Relaxed surfaces of Bi5Se5S2 (C2/m)

Miller indices refer to the conventional cell with roughly a = 13.8 Å, b = 4.3 Å, c = 12.4 Å, beta = 106.6°. A slab's termination, or an adsorbate's site, needn't be the most stable one. Unless it was free, the lattice is the bulk crystal's, which may come from another functional.

A (001) slab (5 Bi, 2 S and 5 Se atoms), relaxed in r2SCAN+rVV10 with the first 5 atoms held:
12
Lattice="4.266 0 0 -2.133 6.7711 0 0 0 24.5564" pbc="T T F"
S 2.133 5.446 10.254
Se 2.133 1.881 11.857
Bi 0 0.101 12.799
Se 0 5.004 13.6
Bi 2.133 3.135 14.401
Se 0 4.903 7.156
Bi 2.133 6.615 7.976
Se 2.133 2.071 8.203
Bi 0 3.489 9.522
Se 0 1.389 15.359
Bi 0 5.955 16.261
S 2.133 4.502 16.932

A (20-3) slab (30 Bi, 12 S and 30 Se atoms), relaxed in r2SCAN+rVV10 with the first 26 atoms held:
72
Lattice="8.5319 0 0 2.133 20.4099 0 0 0 26.0262" pbc="T T F"
Se 2.133 16.699 11.085
Se 6.399 16.699 11.085
Se 4.266 13.14 11.43
Se 8.532 13.14 11.43
S 2.133 9.591 11.938
S 6.399 9.591 11.938
Se 2.133 5.663 12.342
Se 6.399 5.663 12.342
Bi 4.266 8.001 12.578
Bi 8.532 8.001 12.578
Bi 4.266 15.619 12.808
Bi 8.532 15.619 12.808
Bi 4.266 3.711 13.013
Bi 8.532 3.711 13.013
Bi 2.133 12.213 13.219
Bi 6.399 12.213 13.219
Bi 2.133 19.831 13.449
Bi 6.399 19.831 13.449
Se 2.133 1.759 13.684
Se 6.399 1.759 13.684
S 4.266 18.241 14.088
S 8.532 18.241 14.088
Se 2.133 14.692 14.596
Se 6.399 14.692 14.596
Se 4.266 11.133 14.941
Se 8.532 11.133 14.941
Se 2.118 18.766 7.447
Se 6.414 18.765 7.443
Se 6.406 2.384 7.519
S 4.265 15.288 8.022
S 8.53 15.256 8
Se 4.318 11.248 8.552
Se 8.492 11.247 8.556
Bi 4.358 0.921 8.901
Bi 8.432 0.92 8.907
Bi 8.529 17.825 9.005
Bi 6.402 9.644 9.129
Bi 4.269 17.997 9.1
Bi 2.135 9.521 9.175
Bi 2.161 14.392 9.373
Bi 6.364 14.365 9.373
Bi 6.401 4.594 9.481
Bi 2.138 5.433 9.637
Se 4.202 7.314 9.74
Se 8.601 7.319 9.75
S 4.202 3.356 10.268
S 8.597 3.354 10.273
Se 8.528 20.365 10.604
Se 4.277 20.332 10.758
Se 2.122 7.5 15.268
Se 6.403 7.466 15.422
S 4.2 4.068 15.753
S 8.596 4.066 15.759
Se 0.063 0.108 16.286
Se 4.196 0.103 16.277
Bi 2.128 1.989 16.39
Bi 6.397 2.828 16.545
Bi 4.238 13.44 16.653
Bi 8.567 13.466 16.653
Bi 2.13 9.835 16.926
Bi 8.529 18.187 16.897
Bi 4.264 18.311 16.851
Bi 6.402 10.007 17.022
Bi 4.366 6.502 17.119
Bi 8.439 6.501 17.126
Se 2.081 16.584 17.474
Se 6.439 16.585 17.47
S 2.134 12.544 18.004
S 6.401 12.576 18.026
Se 6.392 5.038 18.507
Se 4.281 9.066 18.579
Se 8.517 9.067 18.583
